Relaxed structures from a DFT study of interstitial C at the asymmetric 52.2° grain boundary (3 -4 0)/(2 -11 10) (Σ75) in bcc Mo

They can include metastable forms and reference structures, such as a clean host or a free molecule. Learned potentials proposed many of the starting structures, and made any amorphous part.

The boundary with its guest (C2Mo294), relaxed in r2SCAN:
296
Lattice="9.4523 0 0.0006 -3.1508 15.7539 0.004 2.5777 -1.1889 31.4289" pbc="T T T"
Mo -1.575 7.877 0
Mo 1.575 7.874 0.004
Mo 0.025 5.675 0.311
Mo 3.172 5.679 0.305
Mo 6.321 5.674 0.308
Mo 1.605 3.473 0.611
Mo 4.755 3.47 0.618
Mo 7.907 3.466 0.627
Mo 0.013 1.253 0.938
Mo 3.169 1.258 0.926
Mo 6.312 1.254 0.939
Mo -1.587 14.806 1.262
Mo 1.564 14.81 1.274
Mo 4.708 14.806 1.274
Mo -0.032 12.616 1.574
Mo 3.115 12.605 1.599
Mo 6.259 12.616 1.581
Mo -1.615 10.398 1.884
Mo 1.547 10.394 1.904
Mo 4.69 10.402 1.904
Mo -0.002 8.177 2.207
Mo 3.144 8.18 2.222
Mo 6.282 8.175 2.21
Mo 1.605 5.977 2.54
Mo 4.754 5.992 2.538
Mo 7.908 5.981 2.534
Mo 0.047 3.8 2.814
Mo 3.203 3.805 2.805
Mo 6.354 3.805 2.817
Mo 1.618 1.573 3.089
Mo 4.769 1.57 3.122
Mo 7.902 1.556 3.122
Mo -0.023 15.121 3.482
Mo 3.113 15.113 3.514
Mo 6.268 15.108 3.488
Mo -1.637 12.932 3.771
Mo 4.667 12.95 3.813
Mo 1.531 12.959 3.789
Mo -0.071 10.751 4.042
Mo 3.078 10.717 4.104
Mo 6.218 10.744 4.08
Mo 7.832 8.478 4.34
Mo 1.596 8.457 4.413
Mo 4.687 8.493 4.432
Mo 0.067 6.247 4.815
Mo 3.218 6.272 4.79
Mo 6.372 6.251 4.798
Mo 1.694 4.099 5.037
Mo 4.843 4.128 5.022
Mo 7.994 4.108 5.047
Mo 0.12 1.883 5.181
Mo 3.268 1.895 5.193
Mo 6.404 1.898 5.228
Mo -1.696 15.477 5.659
Mo 4.566 15.374 5.827
Mo 1.461 15.42 5.931
Mo -0.106 13.3 5.989
Mo 2.949 13.246 6.101
Mo 6.159 13.34 6.112
Mo 1.386 11.018 6.206
Mo 7.688 11.047 6.216
Mo -0.135 8.786 6.325
Mo 4.571 11.119 6.26
Mo 6.224 8.737 6.451
Mo 3.128 8.728 6.652
Mo 4.918 6.559 7.148
Mo 8.182 1.884 7.244
Mo 3.428 4.301 7.236
Mo 1.768 6.386 7.236
Mo 1.946 1.903 7.289
Mo 5.066 2.183 7.35
Mo 0.256 4.172 7.268
Mo 6.609 4.403 7.323
Mo 8.101 6.582 7.25
C -1.54 12.911 7.359
Mo 0.996 8.794 8.412
Mo 7.734 9.405 8.458
Mo 5.06 10.026 8.484
Mo 2.547 11.006 8.481
Mo -0.165 11.674 8.503
Mo 4.066 13.168 8.549
Mo 1.442 13.885 8.59
Mo -1.261 14.616 8.643
Mo 6.515 12.236 8.69
Mo 5.561 15.36 8.805
Mo 6.076 0.285 8.961
Mo 3.404 0.986 9.23
Mo 0.64 1.846 9.413
Mo 7.47 2.663 9.48
Mo 4.856 3.347 9.588
Mo 2.205 4.063 9.555
Mo 9.043 4.856 9.685
Mo 6.417 5.569 9.736
Mo 3.839 6.254 9.727
Mo 1.276 6.913 10.106
Mo 8.146 7.665 10.219
Mo 5.514 8.36 10.298
Mo 2.932 9.153 10.463
Mo 0.317 9.957 10.62
Mo 7.135 10.629 10.696
Mo 4.489 11.375 10.749
Mo 1.88 12.166 10.781
Mo -0.767 12.882 10.848
Mo 6.064 13.614 10.935
Mo 3.436 14.342 11.011
Mo 0.788 15.042 11.117
Mo 1.29 0.026 11.271
Mo 8.09 0.756 11.375
Mo 5.466 1.488 11.49
Mo 2.822 2.225 11.616
Mo 9.642 2.985 11.729
Mo 7.012 3.718 11.824
Mo 4.377 4.459 11.891
Mo 1.777 5.173 12.014
Mo 8.596 5.904 12.149
Mo 5.986 6.632 12.236
Mo 3.383 7.375 12.356
Mo 0.766 8.116 12.507
Mo 7.603 8.853 12.616
Mo 4.997 9.588 12.719
Mo 2.391 10.341 12.821
Mo -0.237 11.094 12.916
Mo 6.577 11.826 13.004
Mo 3.955 12.558 13.087
Mo 1.318 13.288 13.174
Mo -1.314 14.025 13.277
Mo 5.5 14.749 13.383
Mo 6.012 -0.28 13.478
Mo 3.385 0.454 13.59
Mo 10.191 1.185 13.7
Mo 7.559 1.917 13.804
Mo 4.931 2.653 13.91
Mo 2.308 3.391 14.013
Mo 9.131 4.126 14.121
Mo 6.504 4.859 14.232
Mo 3.893 5.597 14.333
Mo 1.279 6.333 14.451
Mo 8.107 7.069 14.566
Mo 5.49 7.808 14.676
Mo 2.883 8.55 14.787
Mo 0.262 9.295 14.898
Mo 7.089 10.031 15.007
Mo 4.47 10.769 15.11
Mo 1.85 11.508 15.211
Mo -0.782 12.243 15.31
Mo 6.039 12.972 15.411
Mo 3.405 13.704 15.509
Mo 0.776 14.438 15.611
Mo 1.29 -0.59 15.715
Mo 8.105 0.136 15.818
Mo 5.477 0.869 15.92
Mo 2.842 1.601 16.018
Mo 9.663 2.33 16.119
Mo 7.031 3.066 16.218
Mo 4.411 3.804 16.319
Mo 1.793 4.543 16.422
Mo 8.619 5.279 16.531
Mo 5.998 6.024 16.642
Mo 3.392 6.765 16.753
Mo 0.775 7.504 16.863
Mo 7.602 8.24 16.978
Mo 4.988 8.976 17.096
Mo 2.377 9.714 17.197
Mo -0.25 10.447 17.308
Mo 6.573 11.182 17.416
Mo 3.95 11.92 17.519
Mo 1.322 12.656 17.625
Mo -1.31 13.389 17.729
Mo 5.496 14.119 17.839
Mo 3.382 -0.176 18.046
Mo 2.869 14.854 17.951
Mo 10.195 0.549 18.152
Mo 7.563 1.285 18.255
Mo 4.926 2.016 18.342
Mo 2.304 2.747 18.425
Mo 9.118 3.479 18.513
Mo 6.49 4.233 18.608
Mo 3.884 4.985 18.71
Mo 1.279 5.72 18.813
Mo 8.115 6.458 18.923
Mo 5.498 7.199 19.073
Mo 2.895 7.942 19.193
Mo 0.285 8.67 19.28
Mo 7.104 9.401 19.415
Mo 4.504 10.114 19.538
Mo 1.869 10.856 19.605
Mo -0.761 11.588 19.7
Mo 6.059 12.348 19.813
Mo 3.415 13.085 19.939
Mo 0.792 13.817 20.054
Mo 7.591 14.547 20.158
Mo 8.093 -0.469 20.312
Mo 5.446 0.231 20.418
Mo 2.817 0.959 20.494
Mo 9.648 1.691 20.581
Mo 7.001 2.408 20.648
Mo 4.392 3.199 20.68
Mo 1.746 3.944 20.733
Mo 8.564 4.616 20.809
Mo 5.949 5.42 20.966
Mo 3.367 6.213 21.131
Mo 0.735 6.908 21.21
Mo 7.605 7.66 21.323
Mo 5.043 8.319 21.702
Mo 2.464 9.004 21.693
Mo -0.162 9.717 21.744
Mo 4.026 11.226 21.841
Mo 6.677 10.511 21.874
Mo 1.412 11.911 21.949
Mo 8.241 12.727 22.016
Mo 5.477 13.588 22.199
Mo 2.806 14.289 22.468
Mo 3.32 -0.787 22.624
Mo 2.366 2.337 22.739
Mo 10.143 -0.042 22.786
Mo 7.44 0.688 22.839
Mo 4.816 1.405 22.88
Mo 9.046 2.899 22.926
Mo 6.334 3.567 22.948
Mo 3.822 4.547 22.945
Mo 1.148 5.168 22.971
Mo 7.885 5.78 23.017
C 10.419 1.654 24.075
Mo 2.272 10.17 24.106
Mo 3.815 12.391 24.079
Mo 6.935 12.67 24.14
Mo 0.78 7.992 24.179
Mo 7.113 8.187 24.194
Mo 5.453 10.273 24.193
Mo 8.625 10.402 24.161
Mo 0.699 12.689 24.185
Mo 3.963 8.015 24.281
Mo 5.753 5.845 24.777
Mo 2.657 5.836 24.978
Mo 9.017 5.787 25.104
Mo 1.193 3.526 25.213
Mo 4.31 3.454 25.17
Mo 7.495 3.556 25.223
Mo 2.722 1.233 25.317
Mo 5.933 1.327 25.328
Mo 8.987 1.273 25.44
Mo 7.42 -0.847 25.498
Mo 4.316 -0.801 25.602
Mo 10.577 -0.904 25.77
Mo 2.477 12.675 26.201
Mo 5.614 12.679 26.236
Mo 8.762 12.69 26.248
Mo 4.038 10.446 26.407
Mo 0.888 10.466 26.382
Mo 7.188 10.474 26.392
Mo 2.509 8.323 26.631
Mo 5.664 8.301 26.639
Mo 8.814 8.327 26.614
Mo 4.194 6.081 26.997
Mo 7.285 6.116 27.016
Mo 1.049 6.096 27.089
Mo 2.663 3.83 27.349
Mo 5.803 3.856 27.325
Mo 8.953 3.822 27.387
Mo 4.214 1.624 27.616
Mo 7.35 1.614 27.64
Mo 10.518 1.641 27.658
Mo 2.614 -0.534 27.941
Mo 5.769 -0.539 27.915
Mo 8.904 -0.548 27.947
Mo 0.979 13.017 28.308
Mo 4.113 13.004 28.307
Mo 7.263 13.001 28.34
Mo 2.527 10.768 28.612
Mo 5.678 10.769 28.624
Mo 8.834 10.774 28.615
Mo 0.973 8.593 28.895
Mo 4.127 8.581 28.891
Mo 7.276 8.596 28.889
Mo 2.599 6.398 29.22
Mo 5.737 6.393 29.207
Mo 8.883 6.397 29.223
Mo 4.191 4.171 29.525
Mo 7.335 4.179 29.525
Mo 10.496 4.175 29.545
Mo 2.623 1.957 29.848
Mo 5.767 1.968 29.83
Mo 8.914 1.957 29.855
Mo 4.173 -0.232 30.155
Mo 7.317 -0.237 30.156
Mo 10.468 -0.233 30.167
Mo 2.569 13.319 30.49
Mo 5.712 13.316 30.503
Mo 8.868 13.32 30.491
Mo 0.974 11.108 30.802
Mo 4.127 11.103 30.811
Mo 7.276 11.1 30.818
Mo 2.56 8.9 31.121
Mo 5.709 8.894 31.124
Mo 8.856 8.898 31.118
Mo 7.306 6.699 31.425
